Relaxed surfaces of CuAlSeS (I212121)

Miller indices refer to the conventional cell with roughly a = 5.5 Å, b = 5.5 Å, c = 10.9 Å. A slab's termination, or an adsorbate's site, needn't be the most stable one. Unless it was free, the lattice is the bulk crystal's, which may come from another functional.

A (101) slab (6 Al, 6 Cu, 6 S and 6 Se atoms), relaxed in r2SCAN with the first 8 atoms held:
24
Lattice="5.4351 0 0 -2.7176 6.0322 0 0 0 27.9863" pbc="T T F"
S 2.718 1.758 11.93
Al 1.359 0.016 12.505
Se 0.012 4.188 13.089
Al 4.076 2.327 13.674
S 0 0.585 14.249
Cu 1.359 4.914 14.983
Se 2.706 2.958 15.519
Cu 1.359 1.003 16.056
S 2.708 4.177 7.183
Se 2.772 0.551 7.97
Al 1.788 2.621 8.371
Al -1.347 4.843 8.764
S -0.099 3.02 9.492
Cu 3.875 1.289 9.98
Se 2.714 5.481 10.643
Cu 1.402 3.491 11.139
S 0.01 5.348 16.79
Al -1.341 3.611 17.347
Se -0.028 1.696 17.95
Al 1.243 5.91 18.655
S 2.627 4.087 19.043
Cu 1.77 1.955 19.453
Cu -1.316 5.271 20.033
Se 3.084 0.521 20.755

A (102) slab (12 Al, 12 Cu, 12 S and 12 Se atoms), relaxed in r2SCAN:
48
Lattice="5.4351 0 0 0 15.315 0 0 0 23.9338" pbc="T T F"
Se 2.801 4.783 6.931
S 2.696 8.521 6.88
Se 2.632 12.358 6.889
S 2.718 0.748 7.304
Cu 1.859 2.788 7.662
Cu 1.666 6.71 7.732
Al 1.834 10.286 7.725
Al 1.779 14.21 8.069
Cu 3.751 8.457 8.869
Al 3.918 4.809 8.954
Cu 3.809 12.463 9.013
Al 4.066 0.969 9.089
Se 5.407 2.889 9.109
S 5.315 6.658 9.118
Se 5.35 10.46 9.108
S 5.25 14.278 9.112
Cu 1.346 14.202 10.803
S 2.686 4.77 10.935
Al 1.281 6.555 10.899
Se 2.668 0.901 11.033
S 2.615 12.271 11.003
Cu 1.299 2.942 11.137
Se 2.671 8.539 11.057
Al 1.239 10.436 11.092
Cu 4.016 4.534 12.797
Al 3.957 12.354 12.842
Se 5.386 6.575 12.901
S 5.332 10.52 12.93
Se 5.389 14.252 12.877
Al 3.999 0.921 13.035
S 5.404 2.706 12.999
Cu 4.064 8.589 13.131
S 2.597 0.817 14.816
Se 2.689 4.587 14.825
Al 1.349 6.507 14.845
S 2.533 8.513 14.822
Se 2.632 12.331 14.826
Cu 1.091 10.327 14.92
Al 1.201 2.667 14.979
Cu 1.034 14.334 15.064
Al 4.497 8.581 15.865
Cu 4.383 0.766 16.202
Al 4.552 12.505 16.208
Cu 4.577 4.688 16.272
S 0 6.728 16.629
Se 0.084 2.692 17.003
Se 5.349 10.433 17.045
S 5.414 14.27 17.054

A (110) slab (6 Al, 6 Cu, 6 S and 6 Se atoms), relaxed in r2SCAN with the first 8 atoms held:
24
Lattice="6.6161 0 0 -2.1416 6.2599 0 0 0 23.8106" pbc="T T F"
S 3.845 0.752 10.917
Cu 4.022 3.044 10.961
S -0.482 3.953 11.005
Al -0.443 6.235 10.961
Cu 4.841 0.099 12.885
Se 0.56 0.784 12.893
Al 0.548 3.168 12.885
Se 2.807 3.928 12.877
S -0.488 3.885 6.813
S 3.963 0.797 7.192
Cu -0.106 5.909 7.601
Al 4.394 2.939 7.694
Cu 0.21 3.295 8.879
Se 2.693 3.863 9.033
Al 2.784 6.238 9.044
Se 0.544 0.824 9.053
S -0.574 3.943 14.705
S 3.81 0.79 14.833
Al 3.924 3.065 14.835
Cu 1.47 0.034 15.07
Cu 0.792 2.899 16.108
Al 3.312 6.14 16.078
Se 2.873 3.923 16.775
Se 0.614 0.829 17.156

A (011) slab (6 Al, 6 Cu, 6 S and 6 Se atoms), relaxed in r2SCAN with the first 10 atoms held:
24
Lattice="5.4467 0 0 2.7233 6.0296 0 0 0 28.17" pbc="T T F"
Cu 5.447 0.496 11.396
Se 1.362 2.444 11.922
Al 5.447 4.309 12.516
S 4.023 0.047 13.145
Al 2.723 1.816 13.775
Se 4.085 3.68 14.369
Cu 2.723 5.628 14.894
S 1.424 1.272 15.571
Cu 5.447 2.946 16.248
Se 6.808 4.894 16.774
Se 4.121 6.005 7.02
Al 5.899 1.657 8.245
S 6.804 3.662 8.217
Al 5.419 5.318 8.849
Se 4.021 1.21 9.56
Cu 2.694 3.205 10.016
S 4.154 4.848 10.717
Al 2.693 0.695 17.377
S 3.971 2.502 17.949
Al 2.648 4.23 18.707
Se 1.233 0.18 19.224
Cu 5.667 2.456 19.366
Cu 5.595 4.948 20.132
S 1.69 3.577 20.602
